Relaxed crystal structures

Cd4MnTeSe4 (I-4), relaxed in r2SCAN+rVV10:
{"group": "I-4", "cell": {"a": 9.693, "c": 6.123}, "sites": [["Cd", "8g", 0.1057, 0.2904, 0.5167], ["Mn", "2a", 0, 0, 0], ["Te", "2c", 0, 0.5, 0.25], ["Se", "8g", 0.0964, 0.81, 0.7587]]}

MnSe2 (Pnnm), relaxed in r2SCAN+rVV10:
{"group": "Pnnm", "cell": {"a": 5.209, "b": 6.381, "c": 3.959}, "sites": [["Mn", "2a", 0, 0, 0], ["Se", "4g", 0.1828, 0.3863, 0]]}

CdMn3Se4 (Pmma), relaxed in r2SCAN+rVV10:
{"group": "Pmma", "cell": {"a": 6.347, "b": 7.733, "c": 6.67}, "sites": [["Cd", "2a", 0, 0, 0], ["Mn", "2b", 0, 0.5, 0], ["Mn", "4h", 0, 0.255, 0.5], ["Se", "2e", 0.25, 0, 0.3495], ["Se", "2f", 0.25, 0.5, 0.3309], ["Se", "4k", 0.25, 0.2617, 0.8266]]}

CdMn3Se4 (Pmma), relaxed in HSE06:
{"group": "Pmma", "cell": {"a": 6.414, "b": 7.804, "c": 6.734}, "sites": [["Cd", "2a", 0, 0, 0], ["Mn", "2b", 0, 0.5, 0], ["Mn", "4h", 0, 0.2541, 0.5], ["Se", "2e", 0.25, 0, 0.3471], ["Se", "2f", 0.25, 0.5, 0.3309], ["Se", "4k", 0.25, 0.2599, 0.8274]]}

CdMn4Se5 (Cmcm), relaxed in r2SCAN+rVV10:
{"group": "Cmcm", "cell": {"a": 19.27, "b": 6.658, "c": 6.324}, "sites": [["Cd", "4a", 0, 0, 0], ["Mn", "8e", 0.2029, 0, 0], ["Mn", "8e", 0.3981, 0, 0], ["Se", "4c", 0, 0.3497, 0.25], ["Se", "8g", 0.1999, 0.3314, 0.25], ["Se", "8g", 0.394, 0.3275, 0.25]]}
